Relaxed surfaces of AgNaK2Al4S8 (P21/c)

Miller indices refer to the conventional cell with roughly a = 17.8 Å, b = 6.4 Å, c = 12.6 Å, beta = 90.2°. A slab's termination, or an adsorbate's site, needn't be the most stable one. Unless it was free, the lattice is the bulk crystal's, which may come from another functional.

A (100) slab (4 Ag, 16 Al, 8 K, 4 Na and 32 S atoms), relaxed in r2SCAN+rVV10 with the first 28 atoms held:
64
Lattice="6.4185 0 0 0 12.6448 0 0 0 31.4936" pbc="T T F"
Na 4.932 6.236 12.333
Na 4.696 12.558 12.333
Al 1.744 2.885 12.566
Al 1.466 9.207 12.566
S 0.743 0.914 13.019
S 2.466 7.236 13.019
K 5.24 3.041 14.327
K 4.387 9.364 14.327
S 2.265 3.95 14.443
S 0.944 10.272 14.443
Al 1.68 6.096 14.814
Al 1.529 12.418 14.814
S 3.732 0.23 14.971
S 5.896 6.553 14.971
S 0.514 0.247 16.8
S 2.696 6.57 16.8
Al 4.898 6.054 16.942
Al 4.73 12.376 16.942
S 5.376 3.875 17.222
S 4.252 10.197 17.222
K 1.969 3.109 17.373
K 1.24 9.432 17.373
S 3.877 0.836 18.735
S 5.751 7.159 18.735
Al 4.858 2.838 19.11
Al 4.769 9.161 19.11
Ag 1.393 0.131 19.351
Ag 1.816 6.454 19.351
S 2.526 0.161 7.823
K 2.064 3.458 7.836
S 0.683 6.484 7.823
K 1.145 9.78 7.836
S 5.508 2.456 8.295
S 4.12 8.778 8.295
Al 4.427 0.561 8.632
Al 5.201 6.883 8.632
S 3.937 5.441 9.749
S 5.691 11.763 9.749
Al 5.013 3.512 10.187
Al 4.615 9.834 10.187
Na 1.651 0.191 10.408
Na 1.559 6.514 10.408
S 3.532 2.204 11.31
S 6.096 8.527 11.31
S 0.304 4.215 11.462
S 2.905 10.537 11.462
S 3.502 4.283 20.106
S 6.126 10.606 20.106
S 0.351 2.374 20.352
S 2.858 8.697 20.352
Ag 4.825 6.25 21.106
Ag 4.803 12.573 21.106
Al 1.793 3.789 21.455
Al 1.416 10.111 21.455
S 0.859 5.779 21.746
S 2.35 12.101 21.746
Al 0.905 1.009 22.505
Al 2.305 7.331 22.505
S 2.065 2.712 23.347
S 1.144 9.034 23.347
S 5.493 0.462 23.454
S 4.134 6.784 23.454
K 5.113 3.693 23.651
K 4.515 10.016 23.651

A (201) slab (8 Ag, 32 Al, 16 K, 8 Na and 64 S atoms), relaxed in r2SCAN+rVV10 with the first 58 atoms held:
128
Lattice="6.4185 0 0 0 30.8659 0 0 0 30.0387" pbc="T T F"
S 4.154 14.145 12.07
Al 1.529 3.066 12.23
Al 1.744 6.904 12.182
S 5.905 18.529 12.274
S 5.751 27.374 12.41
Na 1.487 11.061 12.48
Al 1.689 19.033 12.454
Al 1.649 22.91 12.532
Ag 1.816 26.443 12.508
S 3.732 3.349 12.621
K 1.24 30.017 12.604
K 1.178 14.821 12.688
S 4.252 30.729 12.921
S 2.166 20.976 13.479
K 5.24 6.018 13.713
S 2.686 17.49 13.779
K 5.179 21.689 13.796
Al 4.73 1.807 13.947
Na 4.932 9.778 13.92
Ag 4.602 25.262 13.892
Al 4.769 28.796 13.868
S 0.668 24.332 13.99
S 0.514 2.311 14.127
Al 4.675 13.936 14.218
Al 4.89 17.773 14.17
S 2.265 6.695 14.33
S 6.142 12.229 14.398
S 3.029 27.544 14.538
S 5.676 15.808 14.982
S 2.466 10.202 15.057
S 6.238 29.332 15.501
S 2.933 13.782 15.641
S 5.474 19.315 15.708
Al 1.466 12.075 15.821
Al 1.68 8.237 15.868
S 3.723 23.699 15.912
S 3.877 1.679 16.048
Ag 1.393 0.748 16.146
Na 1.722 16.232 16.118
Al 1.52 24.203 16.092
K 1.969 4.321 16.243
Al 1.56 28.08 16.17
S 5.896 8.52 16.26
K 2.031 19.992 16.326
S 5.376 5.034 16.56
S 1.043 26.147 17.117
K 4.387 11.189 17.351
S 0.523 22.661 17.418
K 4.449 26.859 17.434
Al 4.858 3.1 17.507
Ag 5.025 30.433 17.531
Al 4.898 6.977 17.585
Na 4.696 14.949 17.559
S 2.542 29.502 17.629
S 2.696 7.481 17.765
Al 4.738 22.944 17.809
Al 4.953 19.106 17.856
S 0.944 11.866 17.969
S 2.541 0.035 7.687
S 2.983 3.769 8.147
S 5.681 18.47 8.223
S 3.79 22.727 8.489
Al 2.04 1.963 8.636
S 5.969 8.218 8.551
K 2.245 9.799 8.62
Ag 4.877 20.626 8.637
S 3.575 13.243 8.681
Na 1.401 6.058 8.835
K 1.986 25.207 8.825
S 5.894 29.292 9.084
Al 1.633 29.507 9.112
S 5.357 25.732 9.18
Al 1.609 13.759 9.459
K 3.923 16.332 9.515
Ag 2.079 21.365 9.628
S 0.724 15.699 9.774
Al 0.43 18.007 9.937
K 4.607 1.012 10.143
S 0.404 12.098 10.15
Na 4.528 4.729 10.225
Al 4.831 23.764 10.156
S 2.386 18.955 10.35
Al 4.997 27.612 10.288
S 2.721 28.075 10.394
Al 5.15 8.61 10.504
S 1.164 1.476 10.611
Al 4.624 12.497 10.584
S 3.408 7.1 10.721
S 0.138 22.47 10.901
S 3.927 10.484 11.222
S 0.686 4.995 11.424
S 3.36 24.253 11.858
S 0.215 8.552 12.213
S 3.425 17.458 17.826
S 0.151 1.757 18.181
S 3.895 21.015 18.615
S 0.718 15.526 18.817
S 3.347 3.54 19.138
S 0.199 18.91 19.318
S 4.374 24.534 19.428
Al 1.415 13.514 19.454
Al 1.941 17.4 19.535
S 5.931 28.801 19.644
S 5.595 7.055 19.689
Na 1.318 21.282 19.813
Al 1.788 29.264 19.751
Al 1.622 2.246 19.883
S 3.613 13.912 19.889
K 1.398 24.998 19.895
Al 3.639 8.004 20.102
S 3.933 10.312 20.265
Ag 5.288 4.645 20.411
K 0.714 9.679 20.523
Al 4.819 12.251 20.58
S 2.148 0.278 20.859
Al 4.842 27.369 20.927
S 2.685 27.584 20.955
K 5.195 0.803 21.213
Na 4.61 19.952 21.203
Ag 1.668 5.384 21.401
S 0.366 12.767 21.357
K 5.454 16.211 21.419
Al 5.249 24.047 21.402
S 2.76 17.792 21.488
S 0.58 3.283 21.55
S 2.472 7.54 21.816
S 6.192 22.241 21.892
S 5.75 25.975 22.352

A (101) slab (4 Ag, 16 Al, 8 K, 4 Na and 32 S atoms), relaxed in r2SCAN+rVV10 with the first 26 atoms held:
64
Lattice="6.4185 0 0 0 21.7765 0 0 0 26.1498" pbc="T T F"
S 2.686 2.897 11.143
Al 4.898 13.494 11.218
Al 1.466 18.887 11.258
Al 4.89 3.034 11.607
S 3.389 9.825 11.566
S 2.696 13.908 11.556
S 5.676 0.91 11.715
S 2.933 20.556 11.659
Al 1.649 8.422 11.779
S 2.166 6.283 12.025
K 4.387 17.541 12.404
K 5.179 6.849 12.562
Na 1.722 0.929 12.928
Ag 1.816 11.761 12.937
S 5.751 12.67 13.156
S 0.944 17.973 13.213
S 5.474 3.973 13.572
S 0.668 9.275 13.629
Ag 4.602 10.185 13.847
Na 4.696 21.016 13.857
K 1.24 15.096 14.222
K 2.031 4.404 14.38
S 4.252 15.662 14.759
Al 4.769 13.523 15.005
S 3.486 1.389 15.126
S 0.743 21.036 15.069
K 1.013 10.279 7.679
S 4.078 9.678 7.807
S 2.127 5.43 8.197
Ag 3.168 7.56 8.202
Na 4.156 19.021 8.196
S 4.119 21.718 8.282
Ag 4.388 5.078 8.767
K 1.161 0.966 8.933
S 5.696 12.087 9.749
Al 4.875 9.993 9.831
S 2.531 17.326 9.924
S 6.066 4.132 10.071
S 6.052 19.398 10.135
S 0.114 8.466 10.155
Al 1.788 4.826 10.319
Al 4.66 21.228 10.307
Al 1.552 15.514 10.59
S 5.82 15.487 10.694
Al 1.558 18.959 15.147
S 3.039 12.068 15.221
S 3.744 8.093 15.393
Al 4.992 2.975 15.532
Al 1.448 8.337 15.516
S 3.785 19.124 15.664
Al 5.102 17.403 15.802
Al 4.843 6.31 16.114
Al 1.083 11.702 16.129
S 0.581 6.438 16.285
Al 1.802 0.701 16.485
S 0.641 17.534 16.691
S 0.33 2.446 16.765
S 6.107 13.226 16.785
S 3.901 4.541 16.89
S 1.045 9.823 17.221
K 4.326 10.347 17.589
K 5.296 21.3 17.805
S 2.329 0.185 18.518
Na 2.311 2.895 18.572

A (001) slab (4 Ag, 16 Al, 8 K, 4 Na and 32 S atoms), relaxed in r2SCAN+rVV10 with the first 22 atoms held:
64
Lattice="6.4185 0 0 0 17.7627 0 0 0 28.8181" pbc="T T F"
S 0.944 5.787 12.005
S 2.933 8.792 12.24
S 6.238 0.093 12.256
S 5.676 10.494 13.523
S 2.542 16.21 13.616
Al 4.73 3.282 14.102
Al 1.529 5.41 14.15
S 2.686 12.444 14.212
S 5.905 14.273 14.2
Na 4.696 7.89 14.296
Ag 5.025 16.824 14.322
Ag 1.393 0.872 14.496
Na 1.722 9.806 14.522
S 0.514 3.423 14.619
S 3.732 5.252 14.606
Al 4.89 12.286 14.668
Al 1.689 14.414 14.716
S 3.877 1.486 15.202
S 0.743 7.202 15.295
S 3.486 8.903 16.578
S 0.18 17.603 16.562
S 5.474 11.909 16.813
Na 4.087 9.427 8.485
S 2.498 3.502 8.742
S 5.668 5.279 8.71
S 5.449 1.439 8.77
Ag 1.458 1.163 8.995
S 2.419 7.177 9.06
Al 4.664 3.436 9.334
Al 1.35 5.292 9.321
S 4.046 11.631 10.081
S 6.014 8.834 10.345
S 2.912 17.496 10.333
S 0.885 14.659 10.437
Al 4.738 0.859 10.832
Al 1.422 7.819 10.969
K 4.266 14.548 10.975
K 1.126 11.777 11.081
K 4.375 6.192 11.398
Al 4.604 10.159 11.537
Al 1.397 16.331 11.609
K 1.401 2.654 11.725
S 4.48 3.001 11.729
S 1.938 14.695 17.089
K 5.017 15.042 17.093
Al 5.022 1.365 17.209
Al 1.815 7.537 17.281
K 2.044 11.504 17.42
K 5.292 5.919 17.737
K 2.152 3.148 17.843
Al 4.996 9.877 17.849
Al 1.681 16.837 17.986
S 5.533 3.037 18.381
S 3.506 0.2 18.485
S 0.404 8.862 18.473
S 2.372 6.065 18.737
Al 5.068 12.404 19.497
Al 1.754 14.26 19.484
S 3.999 10.519 19.758
Ag 4.96 16.533 19.823
S 0.969 16.257 20.048
S 0.751 12.417 20.108
S 3.921 14.193 20.076
Na 2.331 8.269 20.333
